Relaxed structures: Fm-3m YSb(100) on F-43m ScPdSb(100)

2 cells of YSb(100) on 2 of ScPdSb(100), with [010] along [001]; the film is strained by +2.2% and +2.2% in the plane and −0.4% along its normal. The learned potential PET-MAD placed the film on the substrate, for up to three pairs of terminations. DFT then relaxed up to 6 Å on each side of the interface, with the rest of the substrate held and the rest of the film rigid, and the same atoms of each slab alone.

The interface (14 Pd, 22 Sb, 14 Sc and 8 Y atoms), relaxed in r2SCAN+rVV10:
58
Lattice="4.4745 4.4745 0 -4.4745 4.4745 0 0 0 46.08" pbc="T T F"
Pd -2.234 4.467 6.781
Sb 2.239 2.369 7.892
Sb 2.238 6.57 7.895
Sc 4.404 4.475 8.049
Sc 0.072 4.474 8.051
Pd 0.001 2.236 9.578
Pd 0 6.711 9.579
Sc 2.238 2.242 11.115
Sb -4.474 4.473 11.146
Sb -0.002 4.473 11.146
Sc 2.238 6.709 11.114
Pd -2.237 4.474 12.701
Pd 2.237 4.474 12.701
Sc 0 0 14.283
Sb -2.237 2.237 14.283
Sb 2.237 2.237 14.283
Sc 0 4.474 14.283
Pd 0 2.237 15.865
Pd 0 6.712 15.865
Sb 0 0 17.447
Sc -2.237 2.237 17.447
Sc 2.237 2.237 17.447
Sb 0 4.474 17.447
Pd -2.237 4.474 19.029
Pd 2.237 4.474 19.029
Sc 0 0 20.611
Sb -2.237 2.237 20.611
Sb 2.237 2.237 20.611
Sc 0 4.474 20.611
Pd 0 2.237 22.193
Pd 0 6.712 22.193
Sc -2.237 2.237 23.767
Sc 2.236 2.237 23.767
Sb 0 4.475 23.765
Sb 4.474 4.474 23.765
Pd -2.238 4.473 25.32
Pd 2.236 4.474 25.321
Sb -2.199 6.711 26.875
Sb 2.198 6.711 26.876
Sc -0.001 4.605 26.978
Sc -0.001 8.816 26.977
Pd -0.001 2.236 28.321
Sb -0.001 0.014 29.967
Sb -0.001 4.456 29.967
Y -2.136 6.71 30.075
Y 2.134 6.71 30.075
Y 0 0.007 33.078
Y -0.001 4.461 33.078
Sb -2.234 6.709 33.117
Sb 2.233 6.708 33.117
Sb -0.002 4.471 36.137
Sb -0.002 8.946 36.137
Y -2.235 2.235 36.209
Y -2.235 6.709 36.209
Y -0.005 4.472 39.113
Y 4.469 4.472 39.113
Sb 2.233 2.234 39.34
Sb 2.233 6.709 39.34

The strained slab of Fm-3m YSb(100) alone (8 Sb and 8 Y atoms), relaxed in r2SCAN+rVV10:
16
Lattice="4.4745 4.4745 0 -4.4745 4.4745 0 0 0 23.04" pbc="T T F"
Sb -0.004 4.472 6.81
Sb 4.47 4.472 6.811
Y 2.233 2.235 7.035
Y 2.233 6.709 7.035
Y -0.001 4.47 9.942
Y -0.002 8.944 9.942
Sb -2.239 6.707 10.024
Sb 2.236 6.707 10.024
Sb 0.001 4.467 13.026
Sb 0.001 8.941 13.026
Y -2.232 6.705 13.098
Y 2.242 6.705 13.098
Y -0.002 4.468 16.002
Y -0.002 8.942 16.002
Sb -2.238 6.704 16.229
Sb 2.236 6.704 16.229
